Relaxed structures from a DFT study of Zn at the Σ5 (001) twist grain boundary in bcc Mo

They can include metastable forms and reference structures, such as a clean host or a free molecule. Learned potentials proposed many of the starting structures, and made any amorphous part.

A periodic cell (Mo163Zn), relaxed in r2SCAN with the first 32 atoms held:
164
Lattice="9.9636 0 0 0 9.9636 0 -1.9842 1.9842 26.1971" pbc="T T T"
Mo 8.542 0.077 0
Mo 5.398 1.915 0
Mo 3.56 5.059 0
Mo 0.416 6.897 0
Mo 2.547 2.244 0.391
Mo 6.412 4.729 0.389
Mo 7.529 7.226 0.391
Mo 1.431 9.711 0.389
Mo 3.637 0.346 1.726
Mo 0.344 1.646 1.73
Mo 8.619 5.328 1.726
Mo 5.326 6.629 1.73
Mo 7.367 2.426 1.924
Mo 4.48 3.487 1.946
Mo 1.596 4.55 1.923
Mo 2.384 7.408 1.924
Mo 9.462 8.469 1.946
Mo 6.578 9.532 1.923
Mo 4.986 2.981 24.251
Mo 1.066 5.079 24.274
Mo 3.925 5.868 24.273
Mo 0.004 7.963 24.251
Mo 6.049 10.062 24.274
Mo -1.057 10.85 24.273
Mo 1.845 2.138 24.471
Mo -1.837 3.827 24.467
Mo 6.827 7.12 24.471
Mo 3.145 8.81 24.467
Mo 6.228 4.914 25.808
Mo -1.239 6.03 25.807
Mo 1.246 9.896 25.808
Mo 3.743 11.012 25.807
Mo 8.488 0.495 3.419
Mo 5.457 1.497 3.412
Mo 2.485 2.452 3.4
Mo 9.466 3.487 3.409
Mo 6.48 4.521 3.396
Mo 3.506 5.477 3.42
Mo 0.475 6.479 3.413
Mo 7.467 7.436 3.401
Mo 4.482 8.468 3.409
Mo 1.498 9.503 3.396
Mo 3.487 0.488 4.946
Mo 0.494 1.505 4.947
Mo 8.47 5.471 4.946
Mo 5.476 6.487 4.945
Mo 7.468 2.489 4.986
Mo 4.484 3.486 5.002
Mo 1.498 4.483 4.993
Mo 2.487 7.473 4.988
Mo 9.465 8.468 5.004
Mo 6.48 9.464 4.996
Mo 5.478 1.494 6.549
Mo 2.49 2.49 6.55
Mo 9.466 3.487 6.546
Mo 6.473 4.488 6.542
Mo 4.487 8.467 6.545
Mo 1.491 9.47 6.542
Mo 3.489 5.473 6.56
Mo 0.495 6.477 6.552
Mo 7.474 7.473 6.553
Mo 8.472 10.458 6.558
Mo 0.494 1.495 8.108
Mo 7.477 2.493 8.109
Mo 8.462 5.484 8.106
Mo 5.478 6.476 8.097
Mo 2.497 7.469 8.112
Mo 3.482 10.462 8.1
Mo 4.484 3.473 8.156
Mo 1.492 4.49 8.153
Mo -0.492 8.46 8.161
Mo 6.479 9.473 8.161
Mo 5.478 1.5 9.674
Mo 2.489 2.516 9.698
Mo -0.481 3.486 9.679
Mo 6.461 4.488 9.678
Mo 3.482 5.438 9.71
Mo 0.508 6.469 9.684
Mo 7.495 7.519 9.711
Mo 4.513 8.453 9.679
Mo 1.485 9.46 9.673
Mo 8.469 10.426 9.703
Mo 3.422 10.367 11.146
Mo 0.484 1.492 11.172
Mo 7.56 2.556 11.171
Mo 8.381 5.421 11.177
Mo 5.491 6.469 11.151
Mo 2.609 7.523 11.183
Mo 4.62 3.316 11.376
Mo 1.352 4.617 11.377
Mo -0.271 8.298 11.394
Mo 6.283 9.644 11.405
Mo 2.401 2.676 12.688
Mo 3.552 5.201 12.715
Mo 7.444 7.739 12.681
Mo 8.531 10.228 12.69
Mo -0.531 3.169 13.025
Mo 6.407 4.919 13.105
Zn 1.361 9.837 13.104
Mo 4.672 7.933 13.178
Mo 6.702 2.054 13.478
Mo -0.738 5.953 13.508
Mo 1.768 7.035 13.5
Mo 4.163 10.874 13.507
Mo 4.821 3.118 14.822
Mo 1.165 4.802 14.795
Mo -0.16 8.185 14.808
Mo 6.104 9.827 14.82
Mo 7.964 3.997 15.045
Mo 4.051 6.063 15.025
Mo 6.92 6.889 15.019
Mo 2.986 8.951 15.022
Mo -0.948 11.077 15.009
Mo 1.904 1.931 15.053
Mo 6.935 1.987 16.487
Mo -0.015 3.018 16.515
Mo 2.994 3.984 16.516
Mo 5.984 4.966 16.518
Mo -0.951 6 16.488
Mo 1.96 6.976 16.495
Mo 4.982 7.988 16.517
Mo 7.964 8.976 16.506
Mo 0.992 9.954 16.52
Mo 4.01 10.957 16.5
Mo 4.968 2.989 18.04
Mo 1.005 4.986 18.037
Mo -0.007 7.976 18.036
Mo 5.986 9.962 18.044
Mo 1.994 1.988 18.098
Mo 7.97 3.983 18.1
Mo 3.991 5.982 18.087
Mo 6.98 6.967 18.092
Mo 2.991 8.964 18.09
Mo -0.998 10.965 18.084
Mo 6.971 1.993 19.636
Mo 2.991 3.982 19.645
Mo -0.994 5.979 19.644
Mo 1.992 6.976 19.638
Mo 7.973 8.964 19.643
Mo 3.987 10.957 19.648
Mo 0.001 2.991 19.651
Mo 5.985 4.976 19.656
Mo 4.984 7.97 19.65
Mo 1.002 9.959 19.654
Mo 4.984 2.987 21.194
Mo 0.998 4.984 21.2
Mo 3.987 5.971 21.21
Mo 6.97 6.973 21.25
Mo 0.004 7.968 21.192
Mo 5.981 9.966 21.203
Mo -0.993 10.953 21.208
Mo 1.986 1.99 21.25
Mo 7.985 3.979 21.253
Mo 3.003 8.96 21.251
Mo 6.976 2.008 22.777
Mo 0.004 2.984 22.788
Mo 2.996 3.96 22.784
Mo 6.019 4.982 22.801
Mo -1.029 5.969 22.796
Mo 1.994 6.99 22.779
Mo 4.986 7.968 22.788
Mo 7.978 8.941 22.784
Mo 1.037 9.963 22.8
Mo 3.951 10.95 22.797

A periodic cell (Mo163Zn), relaxed in r2SCAN with the first 32 atoms held:
164
Lattice="9.9636 0 0 0 9.9636 0 -1.9842 1.9842 26.1971" pbc="T T T"
Mo 8.542 0.077 0
Mo 5.398 1.915 0
Mo 3.56 5.059 0
Mo 0.416 6.897 0
Mo 2.547 2.244 0.391
Mo 6.412 4.729 0.389
Mo 7.529 7.226 0.391
Mo 1.431 9.711 0.389
Mo 3.637 0.346 1.726
Mo 0.344 1.646 1.73
Mo 8.619 5.328 1.726
Mo 5.326 6.629 1.73
Mo 7.367 2.426 1.924
Mo 4.48 3.487 1.946
Mo 1.596 4.55 1.923
Mo 2.384 7.408 1.924
Mo 9.462 8.469 1.946
Mo 6.578 9.532 1.923
Mo 4.986 2.981 24.251
Mo 1.066 5.079 24.274
Mo 3.925 5.868 24.273
Mo 0.004 7.963 24.251
Mo 6.049 10.062 24.274
Mo -1.057 10.85 24.273
Mo 1.845 2.138 24.471
Mo -1.837 3.827 24.467
Mo 6.827 7.12 24.471
Mo 3.145 8.81 24.467
Mo 6.228 4.914 25.808
Mo -1.239 6.03 25.807
Mo 1.246 9.896 25.808
Mo 3.743 11.012 25.807
Mo 8.486 0.493 3.419
Mo 5.455 1.497 3.413
Mo 2.482 2.453 3.4
Mo 9.461 3.486 3.41
Mo 6.476 4.52 3.397
Mo 3.504 5.477 3.418
Mo 0.473 6.479 3.413
Mo 7.463 7.434 3.399
Mo 4.48 8.468 3.41
Mo 1.496 9.504 3.395
Mo 3.485 0.487 4.948
Mo 0.491 1.505 4.945
Mo 8.467 5.47 4.947
Mo 5.473 6.486 4.947
Mo 7.466 2.489 4.986
Mo 4.482 3.486 5
Mo 1.496 4.483 4.994
Mo 2.484 7.471 4.986
Mo 9.463 8.468 5.004
Mo 6.477 9.464 4.997
Mo 9.465 3.484 6.547
Mo 6.471 4.485 6.541
Mo 0.49 6.477 6.55
Mo 7.468 7.471 6.55
Mo 4.482 8.467 6.547
Mo 1.486 9.469 6.538
Mo 5.472 1.494 6.552
Mo 2.487 2.492 6.552
Mo 3.486 5.475 6.557
Mo 8.465 10.457 6.561
Mo 0.491 1.495 8.097
Mo 7.473 2.486 8.112
Mo 8.459 5.476 8.102
Mo 5.475 6.476 8.106
Mo 2.489 7.471 8.106
Mo 3.474 10.464 8.105
Mo 4.483 3.478 8.155
Mo 1.491 4.494 8.155
Mo -0.505 8.458 8.163
Mo 6.467 9.471 8.159
Mo 5.467 1.502 9.682
Mo 2.493 2.53 9.707
Mo -0.485 3.482 9.685
Mo 6.457 4.483 9.675
Mo 3.486 5.452 9.702
Mo 0.496 6.469 9.675
Mo 7.47 7.506 9.698
Mo 4.49 8.473 9.678
Mo 1.462 9.479 9.671
Mo 8.443 10.412 9.715
Mo 2.552 7.559 11.142
Mo 0.488 1.499 11.151
Mo 7.558 2.548 11.175
Mo 8.376 5.412 11.176
Mo 5.494 6.478 11.168
Mo 3.363 10.404 11.188
Mo 4.628 3.346 11.376
Mo 1.355 4.652 11.379
Mo -0.303 8.287 11.402
Mo 6.244 9.637 11.396
Mo 2.428 2.767 12.713
Mo 3.583 5.288 12.69
Mo 7.409 7.707 12.686
Mo 8.499 10.193 12.681
Mo 6.5 4.816 13.049
Mo -0.423 3.048 13.103
Zn 4.616 8.093 13.1
Mo 1.315 9.994 13.176
Mo 6.725 2.015 13.505
Mo -0.718 5.914 13.476
Mo 1.825 7.056 13.504
Mo 4.218 10.894 13.503
Mo 4.825 3.154 14.805
Mo 1.162 4.845 14.818
Mo -0.117 8.098 14.825
Mo 6.148 9.741 14.803
Mo 1.935 1.898 15.023
Mo 7.985 3.967 15.043
Mo 6.936 6.848 15.007
Mo 3 8.978 15.025
Mo -0.934 11.036 15.018
Mo 4.078 6.033 15.054
Mo 6.936 1.962 16.485
Mo 0.003 2.996 16.512
Mo 2.993 3.979 16.513
Mo 6.001 4.945 16.52
Mo -0.949 5.975 16.491
Mo 1.975 6.969 16.498
Mo 4.994 7.972 16.515
Mo 7.986 8.949 16.506
Mo 1.004 9.939 16.521
Mo 4.025 10.95 16.501
Mo 4.979 2.977 18.035
Mo 1.016 4.974 18.044
Mo -0.002 7.965 18.041
Mo 5.992 9.95 18.04
Mo 1.996 1.978 18.095
Mo 7.979 3.975 18.099
Mo 3.993 5.971 18.09
Mo 6.985 6.957 18.091
Mo 2.996 8.958 18.091
Mo -0.993 10.955 18.084
Mo 6.978 1.984 19.636
Mo 2.996 3.973 19.645
Mo -0.988 5.969 19.645
Mo 1.995 6.969 19.639
Mo 4.988 7.963 19.648
Mo 7.978 8.954 19.643
Mo 3.992 10.95 19.648
Mo 0.004 2.983 19.651
Mo 5.988 4.967 19.657
Mo 1.005 9.954 19.656
Mo 4.988 2.981 21.192
Mo 1.002 4.979 21.202
Mo 3.99 5.966 21.21
Mo 6.97 6.967 21.248
Mo 0.005 7.963 21.196
Mo 5.983 9.96 21.2
Mo -0.992 10.948 21.21
Mo 1.99 1.986 21.25
Mo 7.987 3.974 21.253
Mo 3.005 8.955 21.251
Mo 6.975 2.005 22.778
Mo 0.005 2.982 22.789
Mo 2.997 3.956 22.784
Mo 6.022 4.979 22.801
Mo -1.029 5.966 22.797
Mo 1.996 6.987 22.779
Mo 4.987 7.963 22.788
Mo 7.978 8.939 22.784
Mo 1.038 9.959 22.8
Mo 3.953 10.946 22.798

A slab (Mo163Zn), relaxed in r2SCAN with the first 32 atoms held:
164
Lattice="9.9636 0 0 0 9.9636 0 0 0 38.3" pbc="T T F"
Mo 6.091 0.108 15.738
Mo 8.925 0.887 15.743
Mo 5.013 2.987 15.703
Mo 1.109 5.09 15.738
Mo 3.943 5.869 15.743
Mo 0.031 7.969 15.703
Mo 1.841 2.189 15.95
Mo 8.189 3.787 15.952
Mo 6.823 7.171 15.95
Mo 3.207 8.769 15.952
Mo 3.747 1.057 17.239
Mo 6.282 4.921 17.241
Mo 8.729 6.039 17.239
Mo 1.3 9.903 17.241
Mo 6.525 2.136 17.725
Mo 3.495 3.86 17.706
Mo 1.543 7.118 17.725
Mo 8.477 8.842 17.706
Mo 9.441 1.721 18.032
Mo 0.591 4.265 18.031
Mo 4.458 6.703 18.032
Mo 5.572 9.247 18.031
Mo 1.653 2.368 19.405
Mo 8.374 3.621 19.4
Mo 6.635 7.35 19.405
Mo 3.392 8.603 19.4
Mo 7.506 0.505 19.589
Mo 4.61 1.551 19.585
Mo 5.417 4.436 19.588
Mo 2.524 5.487 19.589
Mo 9.592 6.533 19.585
Mo 0.435 9.418 19.588
Zn 6.011 9.947 6.386
Mo 8.883 0.946 6.548
Mo 2.016 2.203 6.532
Mo 5.054 2.82 6.542
Mo 8.136 4.232 6.503
Mo 0.866 4.818 6.502
Mo 0.185 7.95 6.543
Mo 4.02 5.988 6.564
Mo 6.955 6.914 6.556
Mo 3.059 9.009 6.567
Mo 1.036 0.005 7.888
Mo 4.015 1.006 7.936
Mo 7.009 1.99 7.93
Mo 0.017 2.962 7.94
Mo 3.041 4.006 7.928
Mo 5.997 4.982 7.905
Mo 2.04 6.983 7.925
Mo 5 7.951 7.93
Mo 8.035 8.967 7.916
Mo 9.011 6.019 7.965
Mo 5.019 2.989 9.548
Mo 8 3.99 9.54
Mo 1.033 4.99 9.545
Mo 6.011 9.958 9.503
Mo 9 0.984 9.552
Mo 2.025 1.994 9.553
Mo 4.03 5.976 9.568
Mo 7.007 6.983 9.571
Mo 0.05 7.991 9.551
Mo 3.028 8.971 9.569
Mo 1.037 0.006 11.095
Mo 4.021 0.999 11.104
Mo 7.011 1.991 11.088
Mo 0.023 2.991 11.095
Mo 3.028 3.978 11.094
Mo 6.019 4.978 11.099
Mo 8.998 5.992 11.114
Mo 2.033 6.981 11.097
Mo 5.017 7.971 11.097
Mo 8.009 8.967 11.089
Mo 6.012 0.013 12.655
Mo 9.005 0.989 12.679
Mo 2.019 2 12.718
Mo 5.015 2.993 12.668
Mo 8.017 3.98 12.714
Mo 1.029 4.994 12.673
Mo 4.023 5.972 12.681
Mo 6.999 6.978 12.727
Mo 0.034 7.976 12.665
Mo 3.034 8.964 12.726
Mo 7.007 2.012 14.225
Mo 0.035 2.992 14.22
Mo 3.026 3.966 14.227
Mo 2.025 6.996 14.23
Mo 5.017 7.974 14.223
Mo 8.008 8.948 14.226
Mo 1.071 0.011 14.255
Mo 3.98 0.99 14.257
Mo 6.054 4.99 14.255
Mo 8.959 5.969 14.259
Mo 2.523 0.504 21.051
Mo 9.501 1.537 21.054
Mo 6.527 2.494 21.066
Mo 3.5 3.496 21.064
Mo 0.528 4.455 21.055
Mo 7.504 5.486 21.051
Mo 4.519 6.519 21.054
Mo 1.545 7.475 21.066
Mo 8.481 8.478 21.064
Mo 5.51 9.437 21.054
Mo 1.528 2.488 22.621
Mo 8.499 3.503 22.622
Mo 6.51 7.47 22.621
Mo 3.518 8.485 22.622
Mo 7.503 0.505 22.658
Mo 4.517 1.502 22.658
Mo 5.509 4.49 22.658
Mo 2.522 5.487 22.658
Mo 9.499 6.484 22.658
Mo 0.527 9.472 22.658
Mo 2.521 0.503 24.197
Mo 9.496 1.507 24.197
Mo 6.511 2.498 24.196
Mo 3.518 3.491 24.203
Mo 0.531 4.49 24.196
Mo 7.503 5.485 24.197
Mo 4.514 6.488 24.197
Mo 1.529 7.48 24.196
Mo 8.499 8.473 24.203
Mo 5.513 9.472 24.196
Mo 7.502 0.508 25.804
Mo 4.522 1.503 25.803
Mo 1.528 2.497 25.782
Mo 8.497 3.493 25.796
Mo 5.511 4.489 25.802
Mo 2.52 5.49 25.804
Mo 9.504 6.485 25.803
Mo 6.51 7.479 25.782
Mo 3.515 8.474 25.795
Mo 0.53 9.471 25.803
Mo 2.522 0.495 27.344
Mo 9.487 1.502 27.342
Mo 6.509 2.498 27.317
Mo 3.529 3.493 27.345
Mo 0.53 4.501 27.341
Mo 7.503 5.477 27.344
Mo 4.505 6.484 27.342
Mo 1.527 7.48 27.317
Mo 8.511 8.475 27.345
Mo 5.512 9.483 27.341
Mo 1.526 2.497 28.9
Mo 6.508 7.479 28.9
Mo 7.484 0.515 28.982
Mo 4.525 1.522 28.984
Mo 8.492 3.476 28.983
Mo 5.531 4.482 28.982
Mo 2.502 5.496 28.982
Mo 9.507 6.504 28.984
Mo 3.51 8.458 28.983
Mo 0.549 9.464 28.982
Mo 6.51 2.5 30.324
Mo 1.528 7.482 30.324
Mo 2.535 0.636 30.422
Mo 9.626 1.489 30.421
Mo 3.389 3.51 30.424
Mo 0.515 4.362 30.42
Mo 7.517 5.618 30.422
Mo 4.644 6.471 30.421
Mo 8.37 8.492 30.424
Mo 5.497 9.344 30.42
Mo 1.526 2.501 31.806
Mo 6.508 7.483 31.806

A slab (Mo163Zn), relaxed in r2SCAN with the first 32 atoms held:
164
Lattice="9.9636 0 0 0 9.9636 0 0 0 38.3" pbc="T T F"
Mo 6.091 0.108 15.738
Mo 8.925 0.887 15.743
Mo 5.013 2.987 15.703
Mo 1.109 5.09 15.738
Mo 3.943 5.869 15.743
Mo 0.031 7.969 15.703
Mo 1.841 2.189 15.95
Mo 8.189 3.787 15.952
Mo 6.823 7.171 15.95
Mo 3.207 8.769 15.952
Mo 3.747 1.057 17.239
Mo 6.282 4.921 17.241
Mo 8.729 6.039 17.239
Mo 1.3 9.903 17.241
Mo 6.525 2.136 17.725
Mo 3.495 3.86 17.706
Mo 1.543 7.118 17.725
Mo 8.477 8.842 17.706
Mo 9.441 1.721 18.032
Mo 0.591 4.265 18.031
Mo 4.458 6.703 18.032
Mo 5.572 9.247 18.031
Mo 1.653 2.368 19.405
Mo 8.374 3.621 19.4
Mo 6.635 7.35 19.405
Mo 3.392 8.603 19.4
Mo 7.506 0.505 19.589
Mo 4.61 1.551 19.585
Mo 5.417 4.436 19.588
Mo 2.524 5.487 19.589
Mo 9.592 6.533 19.585
Mo 0.435 9.418 19.588
Zn 3.024 8.988 6.387
Mo 8.875 1.005 6.547
Mo 8.152 4.16 6.507
Mo 0.896 4.737 6.5
Mo 3.986 6.151 6.538
Mo 7.021 6.762 6.529
Mo 2.076 2.075 6.553
Mo 5.029 2.98 6.562
Mo 0.156 8.018 6.551
Mo 5.957 9.935 6.563
Mo 0.999 0.006 7.918
Mo 4.037 1.018 7.935
Mo 6.999 1.986 7.921
Mo 3.04 3.992 7.903
Mo 5.994 4.966 7.932
Mo 9.019 6.007 7.947
Mo 2.027 6.982 7.932
Mo 5.022 7.963 7.93
Mo 7.998 8.969 7.884
Mo 0.024 2.95 7.958
Mo 1.036 4.981 9.528
Mo 4.019 5.979 9.55
Mo 0.038 7.985 9.548
Mo 3.024 8.977 9.513
Mo 6.008 0 9.557
Mo 8.988 0.977 9.555
Mo 2.029 1.988 9.57
Mo 5.008 2.991 9.563
Mo 8.001 3.983 9.556
Mo 7.01 6.978 9.551
Mo 1.032 -0.001 11.102
Mo 4.014 0.999 11.108
Mo 7.001 1.992 11.096
Mo 0.034 2.977 11.102
Mo 3.024 3.987 11.088
Mo 6.016 4.987 11.105
Mo 9.009 5.979 11.107
Mo 2.024 6.984 11.09
Mo 5.012 7.97 11.092
Mo 8.005 8.96 11.082
Mo 6.011 0.008 12.679
Mo 9.003 0.985 12.675
Mo 2.015 1.998 12.727
Mo 5.015 2.986 12.669
Mo 8.015 3.982 12.72
Mo 1.028 4.993 12.667
Mo 4.022 5.967 12.676
Mo 6.997 6.977 12.718
Mo 0.033 7.971 12.668
Mo 3.032 8.96 12.703
Mo 7.006 2.013 14.229
Mo 0.033 2.99 14.224
Mo 3.025 3.965 14.225
Mo 2.024 6.994 14.225
Mo 5.014 7.97 14.22
Mo 8.007 8.946 14.224
Mo 1.07 0.008 14.257
Mo 3.979 0.986 14.258
Mo 6.052 4.992 14.257
Mo 8.96 5.967 14.257
Mo 2.522 0.504 21.051
Mo 9.5 1.537 21.054
Mo 6.526 2.494 21.066
Mo 3.499 3.496 21.064
Mo 0.528 4.455 21.054
Mo 7.504 5.486 21.051
Mo 4.519 6.518 21.055
Mo 1.544 7.476 21.066
Mo 8.481 8.478 21.064
Mo 5.51 9.437 21.055
Mo 1.528 2.488 22.621
Mo 8.499 3.503 22.622
Mo 6.51 7.47 22.621
Mo 3.518 8.484 22.622
Mo 7.503 0.505 22.658
Mo 4.517 1.502 22.658
Mo 5.509 4.49 22.658
Mo 2.521 5.487 22.658
Mo 9.499 6.484 22.658
Mo 0.527 9.472 22.658
Mo 2.521 0.503 24.197
Mo 9.496 1.506 24.197
Mo 6.511 2.498 24.196
Mo 3.518 3.491 24.203
Mo 0.531 4.49 24.196
Mo 7.503 5.485 24.197
Mo 4.514 6.488 24.197
Mo 1.529 7.48 24.196
Mo 8.499 8.473 24.203
Mo 5.513 9.471 24.196
Mo 7.502 0.508 25.804
Mo 4.522 1.503 25.803
Mo 1.528 2.497 25.782
Mo 8.497 3.492 25.795
Mo 5.511 4.489 25.802
Mo 2.52 5.49 25.804
Mo 9.504 6.485 25.803
Mo 6.51 7.479 25.782
Mo 3.515 8.474 25.796
Mo 0.529 9.47 25.802
Mo 2.521 0.495 27.344
Mo 9.487 1.502 27.342
Mo 6.509 2.498 27.317
Mo 3.529 3.493 27.345
Mo 0.53 4.501 27.341
Mo 7.503 5.477 27.344
Mo 4.505 6.484 27.342
Mo 1.527 7.479 27.317
Mo 8.511 8.475 27.345
Mo 5.512 9.483 27.341
Mo 1.526 2.497 28.899
Mo 6.508 7.478 28.9
Mo 7.484 0.514 28.982
Mo 4.525 1.522 28.984
Mo 8.492 3.476 28.983
Mo 5.531 4.481 28.982
Mo 2.502 5.496 28.982
Mo 9.507 6.504 28.984
Mo 3.51 8.457 28.983
Mo 0.549 9.463 28.982
Mo 6.509 2.5 30.324
Mo 1.528 7.481 30.324
Mo 2.535 0.635 30.422
Mo 9.626 1.488 30.421
Mo 3.388 3.509 30.424
Mo 0.515 4.362 30.42
Mo 7.517 5.617 30.422
Mo 4.644 6.47 30.421
Mo 8.37 8.491 30.424
Mo 5.497 9.344 30.42
Mo 1.526 2.5 31.806
Mo 6.507 7.482 31.806

A slab (Mo163Zn), relaxed in r2SCAN with the first 32 atoms held:
164
Lattice="9.9636 0 0 0 9.9636 0 0 0 38.3" pbc="T T F"
Mo 6.091 0.108 15.738
Mo 8.925 0.887 15.743
Mo 5.013 2.987 15.703
Mo 1.109 5.09 15.738
Mo 3.943 5.869 15.743
Mo 0.031 7.969 15.703
Mo 1.841 2.189 15.95
Mo 8.189 3.787 15.952
Mo 6.823 7.171 15.95
Mo 3.207 8.769 15.952
Mo 3.747 1.057 17.239
Mo 6.282 4.921 17.241
Mo 8.729 6.039 17.239
Mo 1.3 9.903 17.241
Mo 6.525 2.136 17.725
Mo 3.495 3.86 17.706
Mo 1.543 7.118 17.725
Mo 8.477 8.842 17.706
Mo 9.441 1.721 18.032
Mo 0.591 4.265 18.031
Mo 4.458 6.703 18.032
Mo 5.572 9.247 18.031
Mo 1.653 2.368 19.405
Mo 8.374 3.621 19.4
Mo 6.635 7.35 19.405
Mo 3.392 8.603 19.4
Mo 7.506 0.505 19.589
Mo 4.61 1.551 19.585
Mo 5.417 4.436 19.588
Mo 2.524 5.487 19.589
Mo 9.592 6.533 19.585
Mo 0.435 9.418 19.588
Zn 2.037 2.01 6.386
Mo 9.135 1.045 6.548
Mo 7.882 3.993 6.55
Mo 1.08 5.067 6.548
Mo 7.154 7.157 6.507
Mo 9.872 7.723 6.501
Mo 2.999 9.145 6.54
Mo 6.022 9.741 6.521
Mo 4.973 2.962 6.565
Mo 4.054 5.965 6.561
Mo 1.036 0.009 7.934
Mo 4.033 0.988 7.937
Mo 7.01 1.998 7.885
Mo 0.009 2.995 7.91
Mo 3.046 4.009 7.931
Mo 6.007 4.977 7.927
Mo 2.048 6.98 7.9
Mo 5.003 7.951 7.929
Mo 8.029 9 7.943
Mo 8.997 5.938 7.963
Mo 6.018 0.007 9.537
Mo 2.033 2.008 9.513
Mo 0.046 7.968 9.524
Mo 9.011 1.008 9.551
Mo 5.018 2.989 9.555
Mo 7.996 3.969 9.567
Mo 1.036 4.981 9.557
Mo 4.018 5.977 9.567
Mo 7.011 6.975 9.556
Mo 3.025 8.971 9.56
Mo 1.038 0.007 11.101
Mo 4.015 0.998 11.105
Mo 7.009 1.992 11.084
Mo 0.035 2.99 11.088
Mo 3.027 3.987 11.095
Mo 6.015 4.981 11.108
Mo 9.001 5.969 11.114
Mo 2.028 6.984 11.087
Mo 5.019 7.979 11.095
Mo 8.023 8.967 11.095
Mo 6.012 0.009 12.669
Mo 9.004 0.989 12.678
Mo 2.019 1.997 12.701
Mo 5.018 2.991 12.67
Mo 8.018 3.979 12.722
Mo 1.029 4.995 12.678
Mo 4.021 5.969 12.68
Mo 7 6.979 12.72
Mo 0.033 7.974 12.657
Mo 3.035 8.963 12.723
Mo 7.008 2.011 14.225
Mo 0.036 2.99 14.218
Mo 3.026 3.965 14.228
Mo 2.025 6.995 14.225
Mo 5.018 7.973 14.221
Mo 8.01 8.946 14.228
Mo 1.072 0.011 14.255
Mo 3.978 0.987 14.256
Mo 6.054 4.989 14.26
Mo 8.962 5.968 14.261
Mo 2.523 0.504 21.051
Mo 9.501 1.536 21.055
Mo 6.527 2.494 21.066
Mo 3.5 3.496 21.064
Mo 0.528 4.455 21.054
Mo 7.504 5.486 21.051
Mo 4.519 6.518 21.054
Mo 1.545 7.475 21.066
Mo 8.481 8.478 21.064
Mo 5.51 9.437 21.055
Mo 1.528 2.488 22.622
Mo 8.499 3.503 22.622
Mo 6.51 7.47 22.621
Mo 3.518 8.485 22.622
Mo 7.503 0.505 22.659
Mo 4.517 1.502 22.659
Mo 5.509 4.49 22.658
Mo 2.522 5.487 22.658
Mo 9.499 6.484 22.659
Mo 0.527 9.472 22.658
Mo 2.521 0.503 24.197
Mo 9.496 1.506 24.197
Mo 6.511 2.498 24.196
Mo 3.518 3.491 24.203
Mo 0.531 4.49 24.197
Mo 7.503 5.485 24.197
Mo 4.515 6.488 24.197
Mo 1.53 7.48 24.196
Mo 8.499 8.473 24.203
Mo 5.513 9.472 24.197
Mo 7.502 0.508 25.804
Mo 4.522 1.503 25.803
Mo 1.528 2.497 25.782
Mo 8.497 3.492 25.796
Mo 5.511 4.489 25.803
Mo 2.52 5.49 25.804
Mo 9.504 6.485 25.803
Mo 6.51 7.479 25.782
Mo 3.515 8.474 25.796
Mo 0.53 9.471 25.803
Mo 2.521 0.495 27.345
Mo 9.487 1.502 27.342
Mo 6.509 2.498 27.318
Mo 3.529 3.493 27.345
Mo 0.53 4.501 27.342
Mo 7.503 5.477 27.345
Mo 4.505 6.484 27.342
Mo 1.527 7.48 27.318
Mo 8.511 8.475 27.345
Mo 5.512 9.483 27.342
Mo 1.526 2.497 28.9
Mo 6.508 7.479 28.9
Mo 7.484 0.514 28.982
Mo 4.525 1.522 28.984
Mo 8.492 3.476 28.983
Mo 5.531 4.482 28.982
Mo 2.502 5.496 28.982
Mo 9.506 6.504 28.984
Mo 3.51 8.457 28.983
Mo 0.549 9.464 28.982
Mo 6.509 2.5 30.324
Mo 1.527 7.482 30.324
Mo 2.535 0.636 30.422
Mo 9.626 1.488 30.422
Mo 3.388 3.51 30.424
Mo 0.515 4.362 30.42
Mo 7.517 5.617 30.422
Mo 4.644 6.47 30.422
Mo 8.37 8.491 30.424
Mo 5.497 9.344 30.42
Mo 1.526 2.5 31.806
Mo 6.507 7.482 31.806
